Relaxed structures: amorphous Si88H12 at 2.281 g/cm³

A learned potential made each cell by melting and quenching, and DFT then relaxed it at 0 K.

A cell of the glass, at a fixed density (H14Si98), relaxed in r2SCAN+rVV10:
112
Lattice="12.6284 0 0 0 12.6284 0 0 0 12.6284" pbc="T T T"
Si 1.218 4.586 0.251
Si 2.964 8.462 0.411
Si 6.26 8.718 0.428
Si 11.37 2.162 0.461
Si 4.431 2.982 0.505
Si 7.485 5.121 0.504
Si 1.405 6.852 0.585
H 9.137 7.749 0.571
Si 10.716 6.133 0.666
Si 4.728 7.019 0.757
H 0.022 9.992 1.124
H 8.968 0.28 1.3
Si 0.748 1.284 1.319
Si 11.845 4.237 1.343
Si 7.867 7.339 1.282
Si 2.366 3.111 1.523
Si 5.3 10.587 1.583
Si 10.138 9.774 1.737
Si 9.555 1.571 1.758
Si 2.944 10.371 1.806
Si 7.97 3.312 1.986
H 5.845 0.875 2.228
H 8.718 9.781 2.227
Si 5.839 2.37 2.266
Si 11.149 7.75 2.359
Si 0.8 7.37 2.783
Si 4.713 6.231 2.905
H 7.76 0.473 3.039
H 10.014 1.395 3.175
Si 0.085 0.193 3.296
Si 3.085 4.514 3.259
Si 11.193 11.002 3.461
Si 2.221 11.904 3.512
Si 7.846 7.488 3.594
Si 2.298 8.987 3.624
Si 12.156 3.944 3.681
Si 5.691 10.25 3.922
Si 4.498 2.897 4.149
Si 1.181 5.476 4.082
Si 4.387 8.237 4.141
Si 8.268 4.085 4.17
Si 6.57 5.675 4.199
Si 9.982 7.179 4.183
Si 7.699 0.328 4.512
Si 3.582 0.811 4.581
Si 7.742 9.52 4.636
Si 10.377 4.962 4.686
Si 9.293 11.251 4.848
Si 12.441 1.961 4.929
Si 5.548 12.232 5.187
Si 12.285 9.981 5.402
Si 1.924 10.507 5.397
Si 8.281 2.29 5.636
Si 1.839 1.389 6.096
Si 1.717 6.391 6.089
Si 3.879 7.235 6.134
Si 5.528 5.648 6.246
Si 10.652 6.707 6.287
Si 10.503 2.269 6.431
Si 4.951 3.429 6.383
Si 0 7.917 6.497
Si 10.598 10.903 6.765
H 1.341 0.229 6.912
Si 7.379 8.951 6.865
H 6.102 9.64 7.275
Si 6.677 2.289 7.378
Si 6.179 12.625 7.419
Si 2.987 2.852 7.525
Si 7.074 6.749 7.521
Si 10.379 0.369 7.731
Si 2.792 10.52 7.665
Si 1.723 4.816 7.785
Si 9.206 5.979 7.909
Si 3.913 8.365 8.12
Si 10.326 3.925 8.191
Si 9.012 9.96 8.217
Si 8.242 12.151 8.465
Si 0.288 8.572 8.729
Si 4.324 12 8.676
Si 12.363 4.779 9.029
Si 0.717 10.889 9.047
Si 5.774 7.352 9.337
Si 3.355 1.387 9.399
Si 11.93 0.384 9.461
Si 6.87 3.263 9.537
Si 2.333 7.656 9.593
Si 2.85 5.318 9.754
Si 11.812 6.915 9.865
H 7.903 12.515 9.88
Si 5.249 5.139 10.002
Si 9.516 6.893 10.019
Si 1.193 1.561 10.241
Si 9.25 3.337 10.178
Si 8.965 9.107 10.392
H 6.27 2.236 10.458
Si 5.084 10.701 10.53
Si 1.14 3.897 10.686
Si 6.651 8.999 10.753
Si 3.224 9.345 10.989
Si 10.431 1.461 11.06
Si 1.496 10.822 11.218
H 9.287 0.651 11.554
Si 9.227 5.239 11.622
Si 4.072 1.186 11.725
Si 12.197 7.443 12.04
H 9.713 11.688 11.977
Si 1.883 0.32 12.136
Si 10.155 10.283 12.068
H 6.999 12.533 12.237
Si 5.271 5.022 12.309
Si 12.379 9.767 12.287
Si 5.566 12.101 12.356

A cell of the glass, at a fixed density (H12Si94), relaxed in r2SCAN+rVV10:
106
Lattice="12.4519 0 0 0 12.4519 0 0 0 12.4519" pbc="T T T"
Si 7.647 12.29 -0.001
Si 11.689 0.773 0.216
Si 9.574 3.449 0.365
Si 5.448 6.445 0.449
Si 0.343 4.903 0.527
Si 3.114 9.437 0.552
Si 2.682 2.009 0.671
Si 2.606 4.447 0.699
Si 9.924 9.953 0.871
Si 8.909 5.539 1.049
Si 7.629 9.279 1.026
Si 5.996 11 1.015
Si 9.629 12.413 1.273
Si 1.093 0.566 1.579
Si 6.278 2.566 1.692
Si 6.705 4.92 1.737
Si 11.505 8.371 1.744
Si 4.191 7.767 1.917
Si 2.163 10.976 1.968
Si 4.264 1.58 2.301
Si 9.566 2.143 2.269
Si 4.326 11.707 2.624
Si 11.924 4.93 2.688
Si 3.121 5.694 2.726
Si 10.274 6.561 2.664
Si 0.608 9.58 3.075
Si 11.457 2.778 3.409
Si 7.871 9.09 3.352
Si 9.227 11.2 3.393
Si 7.675 2.328 3.59
Si 0.938 1.528 3.673
Si 5.669 8.234 3.721
H 6.146 6.82 3.911
Si 3.144 2.448 4.132
Si 6.723 4.516 4.059
Si 1.129 5.718 4.058
Si 11.41 10.716 4.243
Si 4.299 4.558 4.422
Si 9.24 7.524 4.5
Si 8.041 0.27 4.739
Si 0.844 7.925 4.754
Si 4.202 11.148 4.858
Si 0.317 12.35 5.287
Si 11.128 8.693 5.41
Si 4.489 8.988 5.544
Si 11.021 3.05 5.629
Si 7.911 5.881 5.613
Si 6.127 12.01 5.774
Si 0.497 4.45 6.005
H 8.198 9.303 6.237
Si 2.444 11.834 6.248
Si 3.299 1.574 6.254
H 10.845 6.49 6.322
Si 2.644 7.788 6.281
Si 3.934 5.789 6.443
Si 9.114 4.05 6.472
H 5.415 9.129 6.702
Si 11.358 0.987 6.779
H 6.569 11.05 6.843
Si 9.178 12.382 6.794
Si 5.523 1.5 6.869
Si 6.137 6.297 7.156
Si 1.836 3.012 7.273
Si 7.306 2.924 7.394
Si 11.755 5.927 7.383
Si 8.692 10.055 7.441
Si 10.954 9.407 7.605
H 11.72 10.697 7.725
H 6.273 7.618 7.854
Si 3.055 4.614 8.311
Si 2.611 10.749 8.407
Si 8.149 1.09 8.532
Si 0.428 1.653 8.476
Si 10.281 4.531 8.463
Si 2.049 8.396 8.492
H 8.572 6.947 8.708
Si 12.175 7.785 8.714
Si 6.579 4.653 8.753
Si 5.905 0.451 8.916
H 2.053 5.519 8.973
Si 6.987 9.686 9.198
Si 4.871 10.775 9.395
Si 8.551 5.608 9.477
H 8.758 11.826 9.585
Si 11.415 2.936 9.683
Si 1.392 12.37 9.758
Si 4.665 4.023 9.89
Si 9.91 1.246 10.054
Si 3.517 7.638 10.239
H 6.737 8.345 10.215
Si 4.889 1.79 10.492
Si 8.317 10.882 10.662
Si 11.636 12.044 10.652
Si 10.979 7.797 10.77
Si 8.408 2.865 10.93
H 1.055 9.551 10.918
Si 10.469 10.067 11.074
Si 3.109 0.577 11.327
Si 3.873 5.556 11.443
Si 9.018 6.643 11.439
Si 1.756 8.377 11.557
Si 4.368 10.973 11.723
Si 7.061 7.76 11.815
Si 6.655 1.841 11.989
Si 11.692 3.115 11.974
Si 0.004 7.164 12.424

A cell of the glass, at a fixed density (H14Si98), relaxed in r2SCAN+rVV10:
112
Lattice="12.6284 0 0 0 12.6284 0 0 0 12.6284" pbc="T T T"
Si 12.519 8.5 0
Si 10.385 9.319 0.077
H 2.34 9.926 0.118
Si 10.272 4.477 0.319
Si 4.373 4.708 0.319
Si 3.234 6.766 0.331
H 0.543 9.775 0.408
Si 7.277 2.337 0.794
Si 8.422 5.914 0.783
Si 0.9 6.565 0.846
H 0.955 2.689 0.905
Si 3.541 10.351 0.874
Si 5.479 0.673 1.047
H 10.551 1.265 1.003
Si 4.769 8.366 1.055
H 2.357 1.216 1.204
Si 8.337 11.737 1.336
Si 9.286 1.156 1.792
Si 3.563 1.476 2.032
Si 9.862 10.193 2.09
H 3.064 10.932 2.166
Si 4.319 3.619 2.376
Si 11.126 3.891 2.421
H 11.885 2.608 2.502
H 11.004 10.973 2.635
Si 6.492 11.98 2.662
Si 12.576 5.664 2.797
Si 6.55 3.063 2.927
Si 7.76 6.736 2.895
Si 5.652 7.763 3.111
H 0.25 0.072 3.235
H 1.736 8.149 3.163
Si 9.238 8.426 3.52
Si 5.877 10.017 3.815
Si 11.224 7.187 3.974
Si 9.395 0.808 4.127
Si 7.705 4.724 4.086
H 12.281 8.21 4.142
H 11.698 10.006 4.134
Si 3.232 0.749 4.2
Si 7.069 1.111 4.153
Si 3.471 4.429 4.327
Si 9.953 4.234 4.435
Si 0.931 0.509 4.497
Si 1.121 4.491 4.479
Si 2.254 8.139 4.564
Si 4.171 6.737 4.65
Si 4.173 11.362 4.857
Si 7.984 9.706 5.148
Si 0.178 2.503 5.335
Si 10.478 2.306 5.519
Si 11.353 10.245 5.547
Si 9.411 11.516 5.521
Si 4.013 2.409 5.668
Si 2.388 10.179 5.676
Si 10.754 5.941 5.981
Si 0.556 11.506 6.114
Si 6.125 1.478 6.208
Si 5.853 10.691 6.229
Si 6.969 4.87 6.269
Si 1.105 7.595 6.489
Si 1.305 5.373 6.608
Si 5.08 6.152 6.733
Si 11.522 8.204 6.752
Si 8.661 6.303 6.909
Si 8.031 8.485 7.139
Si 7.424 2.894 7.428
Si 0.725 2.727 7.626
Si 6.693 12.32 7.621
Si 9.75 1.985 7.715
Si 3.292 5.008 7.729
Si 2.511 8.97 7.66
Si 4.722 9.39 7.72
Si 9.044 12.349 7.723
Si 3.063 2.716 7.764
Si 12.033 4.8 7.929
Si 6.092 7.692 8.134
Si 0.111 11.806 8.385
Si 11.99 1.304 8.787
Si 10.986 8.667 8.966
Si 10.539 11.023 9.015
Si 10.182 3.816 9.111
Si 8.665 5.559 9.122
Si 5.221 11.244 9.077
Si 8.483 9.538 9.159
Si 6.4 2.693 9.571
Si 4.094 2.138 9.775
Si 2.487 5.461 9.839
Si 0.196 5.909 9.871
Si 2.159 9.203 9.906
Si 9.293 7.52 10.059
Si 1.623 11.454 10.157
Si 3.662 12.548 10.217
Si 6.717 4.917 10.287
Si 5.682 7.018 10.293
Si 0.146 8.204 10.331
Si 3.417 7.371 10.715
Si 6.435 10.617 10.971
Si 11.955 1.576 11.089
Si 7.929 1.667 11.179
Si 9.989 2.837 11.239
Si 3.048 3.646 11.259
Si 10.376 11.255 11.318
H 0.88 11.71 11.429
Si 8.19 11.98 11.629
H 11.373 12.576 11.659
Si 12.376 5.103 12.022
Si 6.451 8.492 11.963
Si 0.891 3.058 12.091
Si 4.74 11.783 12.134
Si 8.678 7.863 12.23
Si 6.72 4.555 12.567

A cell of the glass, at a fixed density (H12Si94), relaxed in r2SCAN+rVV10:
106
Lattice="12.4519 0 0 0 12.4519 0 0 0 12.4519" pbc="T T T"
Si 5.191 0.067 0.008
Si 3.634 10.748 0.157
Si 9.631 3.879 0.322
Si 10.782 11.308 0.66
Si 4.12 5.811 0.901
H 1.958 8.208 0.854
Si 0.364 5.511 1.205
Si 7.307 5.976 1.202
Si 7.117 0.579 1.324
Si 11.035 2.347 1.267
H 12.053 11.029 1.41
Si 2.178 6.885 1.509
Si 4.308 3.523 1.593
H 1.221 0.555 1.652
Si 6.603 3.792 1.723
Si 9.526 5.771 1.722
Si 0.65 3.284 1.781
Si 10.189 7.993 1.845
Si 6.6 9.21 1.945
H 11.668 5.979 2.016
Si 9.184 12.106 2.156
Si 5.593 7.071 2.26
H 11.549 8.172 2.433
Si 3.139 10.704 2.465
Si 2.066 0.302 2.863
H 2.495 7.124 2.949
Si 9.744 1.743 3.107
Si 8.518 8.804 3.25
Si 5.347 10.725 3.216
Si 3.314 2.33 3.379
H 0.771 8.636 3.358
Si 6.323 0.34 3.492
Si 7.93 3.259 3.542
H 0.459 6.4 3.715
Si 9.251 5.129 3.904
Si 1.783 9.486 4.044
Si 1.376 3.273 4.145
Si 9.315 10.824 4.107
Si 5.752 6.687 4.575
Si 8.06 6.983 4.603
Si 0.846 11.57 4.55
Si 0.58 5.334 4.743
Si 4.935 1.58 4.8
Si 10.974 4.311 5.207
Si 7.878 12.277 5.194
Si 10.713 1.785 5.271
H 12.029 8.373 5.256
Si 11.067 11.738 5.37
Si 6.689 2.937 5.509
Si 5.103 10.46 5.551
Si 2.574 8.285 6.003
Si 0.485 1.959 6.087
Si 5.41 4.868 6.057
Si 4.866 8.212 6.055
Si 1.803 0.05 6.43
Si 4.122 0.072 6.368
Si 8.608 1.683 6.394
Si 9.176 7.704 6.438
Si 1.697 6.189 6.581
Si 11.396 8.352 6.61
Si 6.967 10.955 6.793
Si 10.683 4.904 7.41
Si 3.388 4.858 7.503
Si 11.295 10.568 7.463
Si 7.919 9.09 7.642
Si 12.266 6.575 7.888
Si 6.546 5.46 7.965
Si 8.78 6.038 7.953
Si 2.631 9.466 8.053
Si 5.923 7.88 8.151
Si 1.051 11.172 8.202
Si 5.126 1.079 8.305
Si 0.11 2.183 8.508
Si 8.582 2.027 8.741
Si 6.475 3.125 8.831
Si 2.164 3.24 8.784
Si 10.555 3.245 8.944
Si 6.183 11.546 8.885
Si 9.522 10.092 9.021
Si 4.715 9.679 9.211
Si 3.367 1.443 9.705
Si 3.534 5.939 9.692
Si 2.274 7.957 9.776
Si 0.047 7.421 10.073
Si 9.129 6.533 10.198
Si 1.785 12.216 10.157
Si 10.47 8.465 10.385
Si 7.909 11.17 10.436
Si 1.962 4.489 10.741
Si 8.755 0.9 10.846
Si 0.378 1.405 10.8
Si 10.398 4.634 10.776
Si 5.888 3.453 11.07
H 2.649 8.709 11.15
H 5.74 12.283 11.083
Si 5.253 5.788 11.265
Si 12.449 5.528 11.362
Si 4.364 8.844 11.431
Si 7.24 7.024 11.518
H 2.401 11.364 11.495
Si 10.889 0.817 11.904
Si 4.122 2.122 11.962
Si 7.5 9.371 12.126
Si 1.83 2.687 12.241
Si 7.693 2.519 12.355
Si 9.857 9.284 12.439

A cell of the glass, at a fixed density (H14Si98), relaxed in r2SCAN+rVV10:
112
Lattice="12.6284 0 0 0 12.6284 0 0 0 12.6284" pbc="T T T"
Si 1.184 3.585 0.017
Si 11.114 1.143 0.139
Si 5.762 3.723 0.067
Si 9.29 10.901 0.252
Si 11.536 11.455 0.403
Si 5.159 12.051 0.517
Si 2.837 12.207 0.569
Si 3.783 8.608 0.69
H 2.715 6.167 0.854
Si 9.105 1.444 1.334
Si 7.279 7.36 1.289
Si 2.596 4.786 1.399
Si 12.601 2.269 1.473
H 4.239 7.573 1.644
Si 9.81 4.76 1.843
Si 2.537 10.271 1.824
Si 0.16 10.16 1.948
Si 11.702 8.13 2.013
H 6.25 8.188 1.96
Si 1.819 1.027 2.149
Si 4.61 3.832 2.055
H 0.069 7.013 2.148
Si 8.513 12.007 2.096
Si 8.152 3.166 2.44
Si 6.257 11.68 2.518
Si 11.707 3.88 2.878
H 6.051 10.244 2.878
Si 8.659 6.453 2.972
Si 3.713 1.975 3.15
H 5.018 6.736 3.161
Si 1.24 4.686 3.283
Si 5.255 5.364 3.688
Si 10.214 7.929 3.833
H 1.759 9.094 3.837
Si 4.925 0.19 4.035
Si 12.083 10.969 3.961
Si 3.19 11.198 3.95
Si 9.828 11.614 3.974
Si 1.223 12.462 4.076
H 7.518 9.396 4.254
Si 7.358 5.359 4.608
H 3.716 7.893 4.622
Si 2.486 3.225 4.668
Si 0.932 6.346 4.789
Si 8.903 9.603 4.779
Si 10.73 4.196 4.943
Si 2.29 8.202 4.904
Si 8.518 3.215 4.98
H 3.538 10.235 5.036
Si 11.323 6.515 5.3
Si 9.357 0.788 5.392
Si 3.937 4.812 5.519
Si 5.869 0.552 6.152
Si 12.51 10.313 6.196
Si 0.637 12.576 6.299
H 9.317 6.576 6.437
Si 2.046 5.516 6.65
Si 11.232 1.073 6.749
Si 6.883 2.6 6.67
Si 11.841 3.249 6.658
Si 7.87 12.186 6.735
Si 1.506 3.141 6.819
Si 6.691 5.765 6.861
Si 1.67 9.022 6.991
H 4.582 9.983 7.065
Si 8.655 10.06 7.054
Si 5.194 4.065 7.288
Si 2.269 0.94 7.644
Si 8.842 5.785 7.636
Si 11.742 6.738 7.585
H 4.326 7.665 7.614
H 2.551 10.031 7.634
Si 10.883 10.216 7.822
Si 4.469 0.241 7.97
Si 10.826 4.685 8.143
Si 1.299 7.043 8.23
Si 5.681 7.395 8.208
Si 5.012 10.602 8.357
Si 7.082 9.164 8.623
Si 8.408 0.138 8.919
Si 7.448 2.226 8.904
Si 10.576 0.768 8.962
Si 10.786 8.255 9.047
Si 1.82 3.86 9.102
Si 8.693 7.31 9.348
Si 11.993 11.702 9.324
Si 4.094 4.589 9.39
Si 1.37 0.384 9.673
Si 5.458 1.393 9.761
Si 12.178 4.026 9.842
Si 5.033 6.553 10.342
Si 3.77 9.933 10.258
Si 8.702 3.319 10.52
Si 1.184 6.967 10.595
Si 10.842 2.286 10.661
Si 2.025 2.333 10.871
Si 8.559 5.603 10.947
Si 12.095 8.465 10.932
Si 7.217 9.521 10.919
Si 8.136 11.649 10.948
Si 4.294 2.922 10.994
Si 2.213 11.415 11.094
Si 3.232 7.842 11.182
Si 0.022 10.649 11.225
Si 6.476 0.45 11.602
Si 12.589 5.27 11.678
Si 6.533 5.896 12.128
Si 5.247 9.978 12.096
Si 7.613 2.331 12.363
Si 10.377 5.55 12.382
Si 10.689 7.785 12.614
Si 8.607 8.715 12.583

A cell of the glass, at a fixed density (H12Si93), relaxed in r2SCAN+rVV10:
105
Lattice="12.4078 0 0 0 12.4078 0 0 0 12.4078" pbc="T T T"
Si 4.355 9.356 0.131
Si 8.943 1.43 0.188
H 5.581 0.805 0.529
H 4.054 2.525 0.485
Si 12.132 2.451 0.493
H 1.181 2.188 0.725
H 2.688 0.524 0.944
Si 7.441 7.082 1.015
Si 11.031 11.187 0.956
Si 5.055 5.458 1.077
Si 0.792 10.465 1.067
Si 11.498 4.636 1.233
Si 0.735 6.368 1.311
Si 7.401 4.838 1.513
Si 9.903 9.264 1.582
Si 10.706 0.955 1.666
Si 7.77 10.005 1.927
Si 2.261 11.959 1.983
Si 3.901 10.307 2.245
H 3.802 2.135 2.304
Si 0.851 8.501 2.338
H 6.717 0.532 2.35
H 1.55 3.749 2.48
H 5.209 10.815 2.775
Si 3.813 6.26 2.92
Si 7.101 8.102 3.127
Si 7.578 11.994 3.11
H 6.209 2.534 3.204
Si 1.704 5.05 3.214
H 8.898 0.276 3.253
Si 10.874 3.835 3.377
Si 8.627 4.557 3.473
Si 11.222 8.923 3.452
Si 3.079 8.552 3.551
Si 11.516 1.577 3.723
Si 3.363 1.975 3.715
Si 1.429 0.655 3.909
Si 6.69 3.559 4.18
Si 8.686 6.718 4.326
Si 5.167 5.245 4.514
Si 12.214 5.201 4.656
Si 5.307 8.533 4.688
Si 3.273 4.012 4.772
Si 10.919 7.117 4.815
Si 4.429 0.445 5.106
Si 10.477 10.554 5.141
Si 6.601 12.02 5.201
Si 10.42 0.525 5.474
Si 2.071 9.533 5.538
Si 2.395 11.836 5.802
Si 5.672 6.789 6.134
Si 6.284 10.013 6.238
Si 8.213 0.936 6.302
Si 6.899 2.795 6.326
Si 12.271 9.813 6.437
Si 7.9 6.477 6.468
Si 8.629 9.759 6.537
Si 4.862 1.779 6.949
Si 12.301 4.605 6.932
Si 3.174 3.362 6.959
Si 11.327 7.782 7.02
Si 11.887 0.943 7.287
Si 2.498 8.099 7.348
Si 1.062 2.668 7.504
Si 7.948 4.471 7.526
Si 0.729 6.617 7.844
Si 9.155 7.864 7.815
Si 10.214 4.155 8.092
Si 4.439 7.019 8.052
Si 0.036 11.322 8.193
Si 5.275 10.424 8.451
Si 8.743 10.947 8.523
Si 8.485 0.818 8.642
Si 3.988 4.818 8.58
Si 4.846 0.376 8.826
Si 10.487 1.949 8.842
Si 6.271 4.778 9.14
Si 3.182 9.453 9.096
Si 10.704 10.627 9.612
Si 1.742 11.184 9.693
Si 1.557 2.599 9.793
Si 6.052 6.952 9.896
Si 7.127 9.994 9.881
Si 6.649 1.188 10.023
Si 0.086 6.683 10.046
Si 8.184 7.924 9.96
Si 2.917 0.708 10.137
Si 11.116 4.85 10.132
Si 11.827 2.657 10.632
Si 2.832 4.406 10.592
Si 11.373 8.655 10.711
Si 6.438 3.33 10.845
Si 2.757 8.401 11.164
Si 0.923 9.769 11.35
Si 9.791 11.765 11.49
H 3.386 0.678 11.55
Si 1.816 6.309 11.569
H 4.928 10.425 11.657
Si 9.934 5.346 12.027
Si 9.505 7.699 12.016
Si 7.647 10.741 12.041
Si 4.477 3.684 12.066
Si 6.847 0.457 12.228
Si 8.317 3.658 12.161
Si 5.541 7.373 12.159
